Relaxed crystal structures

Bi2In2Te5 (P-3m1), relaxed in vdW-DF-cx:
{"group": "P-3m1", "cell": {"a": 4.326, "c": 17.709}, "sites": [["Bi", "2d", "1/3", "2/3", 0.1165], ["In", "2c", 0, 0, 0.3419], ["Te", "1a", 0, 0, 0], ["Te", "2d", "1/3", "2/3", 0.4249], ["Te", "2d", "1/3", "2/3", 0.7787]]}

La4Te3I2 (P-3m1), relaxed in vdW-DF-cx:
{"group": "P-3m1", "cell": {"a": 4.49, "c": 18.336}, "sites": [["La", "2d", "1/3", "2/3", 0.1048], ["La", "2c", 0, 0, 0.3008], ["Te", "1a", 0, 0, 0], ["I", "2d", "1/3", "2/3", 0.4103], ["Te", "2d", "1/3", "2/3", 0.7961]]}

Sc4Te3I2 (P-3m1), relaxed in vdW-DF-cx:
{"group": "P-3m1", "cell": {"a": 4.114, "c": 16.873}, "sites": [["Sc", "2d", "1/3", "2/3", 0.1048], ["Sc", "2c", 0, 0, 0.2925], ["Te", "1a", 0, 0, 0], ["I", "2d", "1/3", "2/3", 0.3995], ["Te", "2d", "1/3", "2/3", 0.801]]}

Ca4Zn2Te3 (P-3m1), relaxed in vdW-DF-cx:
{"group": "P-3m1", "cell": {"a": 4.426, "c": 14.93}, "sites": [["Ca", "2d", "1/3", "2/3", 0.1227], ["Ca", "2c", 0, 0, 0.3707], ["Te", "1a", 0, 0, 0], ["Zn", "2d", "1/3", "2/3", 0.4999], ["Te", "2d", "1/3", "2/3", 0.7538]]}

Sb4Te5 (P-3m1), relaxed in vdW-DF-cx:
{"group": "P-3m1", "cell": {"a": 4.511, "c": 15.889}, "sites": [["Sb", "2d", "1/3", "2/3", 0.1096], ["Sb", "2c", 0, 0, 0.3319], ["Te", "1a", 0, 0, 0], ["Te", "2d", "1/3", "2/3", 0.4304], ["Te", "2d", "1/3", "2/3", 0.7855]]}

Sb5Te4 (P-3m1), relaxed in vdW-DF-cx:
{"group": "P-3m1", "cell": {"a": 4.431, "c": 16.446}, "sites": [["Te", "2d", "1/3", "2/3", 0.1065], ["Te", "2c", 0, 0, 0.3207], ["Sb", "1a", 0, 0, 0], ["Sb", "2d", "1/3", "2/3", 0.4547], ["Sb", "2d", "1/3", "2/3", 0.7776]]}

As5Te4 (P-3m1), relaxed in vdW-DF-cx:
{"group": "P-3m1", "cell": {"a": 4.09, "c": 15.544}, "sites": [["Te", "2d", "1/3", "2/3", 0.1095], ["Te", "2c", 0, 0, 0.3297], ["As", "1a", 0, 0, 0], ["As", "2d", "1/3", "2/3", 0.4614], ["As", "2d", "1/3", "2/3", 0.7715]]}

As2Te (P-3m1), relaxed in optB86b-vdW:
{"group": "P-3m1", "cell": {"a": 3.96, "c": 16.476}, "sites": [["As", "2d", "1/3", "2/3", 0.1157], ["As", "2c", 0, 0, 0.3618], ["Te", "1a", 0, 0, 0], ["As", "2d", "1/3", "2/3", 0.4373], ["Te", "2d", "1/3", "2/3", 0.7843]]}

Bi5Te4 (P-3m1), relaxed in optB86b-vdW:
{"group": "P-3m1", "cell": {"a": 4.594, "c": 16.97}, "sites": [["Te", "2d", "1/3", "2/3", 0.104], ["Te", "2c", 0, 0, 0.3154], ["Bi", "1a", 0, 0, 0], ["Bi", "2d", "1/3", "2/3", 0.4527], ["Bi", "2d", "1/3", "2/3", 0.779]]}

Sb4AsTe4 (P-3m1), relaxed in vdW-DF-cx:
{"group": "P-3m1", "cell": {"a": 4.361, "c": 16.259}, "sites": [["Te", "2d", "1/3", "2/3", 0.0957], ["Te", "2c", 0, 0, 0.3152], ["As", "1a", 0, 0, 0], ["Sb", "2d", "1/3", "2/3", 0.453], ["Sb", "2d", "1/3", "2/3", 0.7878]]}

Sb5Te4 (P-3m1), relaxed in r2SCAN+rVV10:
{"group": "P-3m1", "cell": {"a": 4.429, "c": 16.74}, "sites": [["Te", "2d", "1/3", "2/3", 0.1054], ["Te", "2c", 0, 0, 0.3165], ["Sb", "1a", 0, 0, 0], ["Sb", "2d", "1/3", "2/3", 0.456], ["Sb", "2d", "1/3", "2/3", 0.7794]]}
